Relaxed surfaces of Ge2Fe (I4/mcm)

Miller indices refer to the conventional cell with roughly a = 5.9 Å, c = 5.0 Å. A slab's termination, or an adsorbate's site, needn't be the most stable one. Unless it was free, the lattice is the bulk crystal's, which may come from another functional.

A (110) slab (12 Fe and 24 Ge atoms), relaxed in r2SCAN with the first 12 atoms held:
36
Lattice="4.9177 0 0 0 8.3593 0 0 0 25.386" pbc="T T F"
Ge 2.459 2.09 11.25
Ge 0 6.269 11.25
Fe 1.229 0 12.047
Fe 3.688 0 12.047
Fe 1.229 4.18 12.047
Fe 3.688 4.18 12.047
Ge 0 2.09 12.843
Ge 2.459 6.269 12.843
Ge 2.459 0.797 14.136
Ge 2.459 3.383 14.136
Ge 0 4.977 14.136
Ge 0 7.562 14.136
Ge 0 2.09 7.028
Ge 2.459 6.269 7.028
Fe 1.229 0 7.91
Fe 3.688 0 7.91
Fe 1.229 4.18 7.91
Fe 3.688 4.18 7.91
Ge 2.459 2.09 8.039
Ge 0 6.269 8.039
Ge 0 0.818 9.94
Ge 0 3.361 9.94
Ge 2.459 4.998 9.94
Ge 2.459 7.541 9.94
Ge 0 2.09 15.492
Ge 2.459 6.269 15.492
Fe 1.229 0 16.217
Fe 3.688 0 16.217
Fe 1.229 4.18 16.217
Fe 3.688 4.18 16.217
Ge 2.459 2.09 16.965
Ge 0 6.269 16.965
Ge 0 0.71 18.432
Ge 0 3.47 18.432
Ge 2.459 4.889 18.432
Ge 2.459 7.65 18.432

A (101) slab (12 Fe and 24 Ge atoms), relaxed in r2SCAN:
36
Lattice="5.9109 0 0 0 7.6891 0 0 0 24.3118" pbc="T T F"
Ge 4.588 1.235 7.164
Ge 1.632 5.08 7.164
Fe 2.979 3.059 7.505
Fe 0.023 6.904 7.505
Ge 1.878 0.768 7.608
Ge 4.833 4.612 7.608
Ge 0.843 3.071 8.811
Ge 3.799 6.916 8.811
Fe 5.907 0.766 9.373
Fe 2.951 4.61 9.373
Ge 3.868 2.268 9.699
Ge 0.913 6.113 9.699
Ge 2.05 0.863 10.812
Ge 5.005 4.708 10.812
Fe 5.909 2.368 11.22
Fe 2.953 6.213 11.22
Ge 2.038 3.841 11.559
Ge 4.994 7.686 11.559
Ge 3.873 2.449 12.753
Ge 0.917 6.294 12.753
Fe 2.958 0.078 13.092
Fe 0.002 3.922 13.092
Ge 0.906 1.583 13.5
Ge 3.861 5.427 13.5
Ge 4.998 0.177 14.613
Ge 2.043 4.022 14.613
Fe 2.96 1.68 14.939
Fe 0.004 5.524 14.939
Ge 5.067 3.219 15.501
Ge 2.112 7.064 15.501
Ge 1.078 1.678 16.703
Ge 4.033 5.523 16.703
Fe 2.932 3.231 16.807
Fe 5.888 7.075 16.807
Ge 4.279 1.211 17.148
Ge 1.323 5.055 17.148

A (112) slab (20 Fe and 40 Ge atoms), relaxed in r2SCAN:
60
Lattice="8.3593 0 0 0 9.6985 0 0 0 23.9284" pbc="T T F"
Ge 2.09 4.312 7.2
Ge 2.09 9.162 7.2
Ge 4.934 3.082 7.687
Ge 7.605 3.082 7.687
Ge 4.934 7.932 7.687
Ge 7.605 7.932 7.687
Fe 0.021 0.665 7.785
Fe 4.159 0.665 7.785
Fe 0.021 5.514 7.785
Fe 4.159 5.514 7.785
Ge 2.09 1.984 8.287
Ge 2.09 6.834 8.287
Ge 6.269 0.584 9.083
Ge 6.269 5.433 9.083
Ge 0.791 4.275 9.82
Ge 3.389 4.275 9.82
Ge 0.791 9.124 9.82
Ge 3.389 9.124 9.82
Fe 0.01 1.864 9.871
Fe 4.169 1.864 9.871
Fe 0.01 6.714 9.871
Fe 4.169 6.714 9.871
Ge 6.269 3.165 10.365
Ge 6.269 8.014 10.365
Ge 2.09 1.795 11.277
Ge 2.09 6.644 11.277
Ge 5 0.692 11.964
Ge 7.539 0.692 11.964
Fe 0.004 3.117 11.964
Fe 4.176 3.117 11.964
Ge 5 5.542 11.964
Ge 7.539 5.542 11.964
Fe 0.004 7.966 11.964
Fe 4.176 7.966 11.964
Ge 2.09 4.439 12.652
Ge 2.09 9.288 12.652
Ge 6.269 3.069 13.564
Ge 6.269 7.918 13.564
Ge 0.791 1.959 14.109
Ge 3.389 1.959 14.109
Fe 0.01 4.37 14.057
Fe 4.169 4.37 14.057
Ge 0.791 6.808 14.109
Ge 3.389 6.808 14.109
Fe 0.01 9.219 14.057
Fe 4.169 9.219 14.057
Ge 6.269 0.801 14.845
Ge 6.269 5.65 14.845
Ge 2.09 4.249 15.642
Ge 2.09 9.099 15.642
Fe 0.021 0.719 16.144
Fe 4.159 0.719 16.144
Fe 0.021 5.569 16.144
Fe 4.159 5.569 16.144
Ge 4.934 3.152 16.242
Ge 7.605 3.152 16.242
Ge 4.934 8.001 16.242
Ge 7.605 8.001 16.242
Ge 2.09 1.921 16.728
Ge 2.09 6.771 16.728

A (312) slab (28 Fe and 56 Ge atoms), relaxed in r2SCAN:
84
Lattice="9.6985 0 0 -4.7114 11.9055 0 0 0 24.5563" pbc="T T F"
Fe -1.708 9.752 7.214
Fe 3.141 9.752 7.214
Ge 0.768 10.062 7.375
Ge 5.617 10.062 7.375
Ge 3.439 0.15 7.599
Ge 8.289 0.15 7.599
Ge 1.872 5.774 7.989
Ge 6.722 5.774 7.989
Ge -0.594 7.707 8.105
Ge 4.256 7.707 8.105
Fe -2.978 8.177 8.635
Fe 1.872 8.177 8.635
Fe -0.62 2.169 8.654
Fe 4.229 2.169 8.654
Ge 1.826 2.591 8.919
Ge 6.675 2.591 8.919
Ge -0.716 4.644 8.951
Ge 4.133 4.644 8.951
Ge 0.668 0.129 9.335
Ge 5.518 0.129 9.335
Ge -1.669 10.09 9.656
Ge 3.181 10.09 9.656
Fe 3.016 0.663 10.123
Fe 7.865 0.663 10.123
Fe 0.615 6.623 10.059
Fe 5.464 6.623 10.059
Ge 0.554 9.177 10.49
Ge 5.404 9.177 10.49
Ge -1.817 7.149 10.594
Ge 3.032 7.149 10.594
Ge 1.847 4.556 10.77
Ge 6.696 4.556 10.77
Ge -0.539 2.613 11.082
Ge 4.31 2.613 11.082
Fe -0.626 5.104 11.521
Fe 4.223 5.104 11.521
Fe -2.979 11.068 11.559
Fe 1.87 11.068 11.559
Ge 1.684 1.711 11.969
Ge 6.533 1.711 11.969
Ge -0.536 11.657 12.114
Ge 4.313 11.657 12.114
Ge -1.819 8.969 12.443
Ge 3.03 8.969 12.443
Ge 0.672 7.01 12.588
Ge 5.521 7.01 12.588
Fe 2.982 3.617 13.035
Fe 7.831 3.617 13.035
Fe 0.623 9.558 12.998
Fe 5.473 9.558 12.998
Ge -1.954 6.108 13.474
Ge 2.895 6.108 13.474
Ge 0.509 4.164 13.787
Ge 5.358 4.164 13.787
Ge 4.173 1.571 13.962
Ge 9.022 1.571 13.962
Ge -2.91 11.45 14.066
Ge 1.939 11.45 14.066
Fe -0.66 8.057 14.433
Fe 4.189 8.057 14.433
Fe 1.741 2.098 14.497
Fe 6.59 2.098 14.497
Ge -0.687 10.536 14.901
Ge 4.162 10.536 14.901
Ge -3.162 8.591 15.222
Ge 1.687 8.591 15.222
Ge 3.072 4.077 15.605
Ge 7.921 4.077 15.605
Ge 0.53 6.13 15.638
Ge 5.379 6.13 15.638
Fe 0.484 0.544 15.922
Fe 5.333 0.544 15.922
Fe -1.873 6.552 15.902
Fe 2.976 6.552 15.902
Ge 2.949 1.013 16.451
Ge 7.799 1.013 16.451
Ge 0.483 2.947 16.567
Ge 5.333 2.947 16.567
Ge -1.084 8.571 16.958
Ge 3.766 8.571 16.958
Ge -3.123 10.564 17.182
Ge 1.726 10.564 17.182
Fe -0.648 10.874 17.343
Fe 4.201 10.874 17.343

A (110) slab (24 Fe and 48 Ge atoms), relaxed in r2SCAN:
72
Lattice="8.3593 0 0 0 9.8354 0 0 0 26.6789" pbc="T T F"
Ge 4.903 7.537 7.003
Ge 7.636 7.536 7.004
Ge 0.724 9.676 7.004
Ge 3.456 9.675 7.003
Ge 2.091 7.643 8.317
Ge 6.269 9.569 8.317
Ge 2.089 2.375 8.376
Ge 6.27 5.001 8.376
Ge 6.269 2.401 8.924
Ge 2.09 4.976 8.924
Fe 0.045 1.205 9.103
Fe 4.134 1.205 9.103
Fe 0 3.688 9.117
Fe 4.18 3.688 9.117
Fe 4.225 6.171 9.103
Fe 8.315 6.172 9.103
Fe 0 8.606 9.303
Fe 4.18 8.606 9.303
Ge 6.27 7.384 9.955
Ge 2.09 9.828 9.955
Ge 5.003 0.145 11.224
Ge 7.536 0.145 11.224
Ge 0.793 2.535 11.202
Ge 3.387 2.535 11.202
Ge 4.973 4.842 11.202
Ge 7.566 4.842 11.202
Ge 0.824 7.232 11.224
Ge 3.356 7.232 11.224
Ge 2.09 0.067 12.482
Ge 6.269 7.309 12.482
Ge 6.269 2.525 12.743
Ge 2.09 4.852 12.743
Fe 0.03 1.229 13.339
Fe 4.149 1.229 13.339
Fe 4.21 6.147 13.339
Fe 8.329 6.147 13.339
Fe 0 8.606 13.282
Fe 4.18 8.606 13.281
Fe 0 3.688 13.397
Fe 4.18 3.688 13.397
Ge 2.09 7.442 13.936
Ge 6.269 9.77 13.936
Ge 2.09 2.391 14.197
Ge 6.269 4.985 14.197
Ge 5.003 2.314 15.455
Ge 7.536 2.314 15.455
Ge 0.824 5.062 15.455
Ge 3.356 5.062 15.455
Ge 4.973 7.452 15.477
Ge 7.566 7.452 15.477
Ge 0.793 9.76 15.477
Ge 3.387 9.759 15.477
Ge 2.09 2.466 16.723
Ge 6.27 4.91 16.723
Fe 0 3.688 17.376
Fe 4.18 3.688 17.376
Fe 0.045 1.254 17.576
Fe 4.134 1.254 17.576
Fe 4.225 6.123 17.576
Fe 8.315 6.123 17.576
Fe 0 8.606 17.562
Fe 4.18 8.606 17.562
Ge 6.269 0.058 17.755
Ge 2.09 7.318 17.755
Ge 2.089 0.084 18.303
Ge 6.27 7.293 18.303
Ge 6.269 2.726 18.362
Ge 2.091 4.651 18.362
Ge 0.724 2.619 19.675
Ge 3.456 2.619 19.676
Ge 4.903 4.758 19.676
Ge 7.636 4.758 19.675
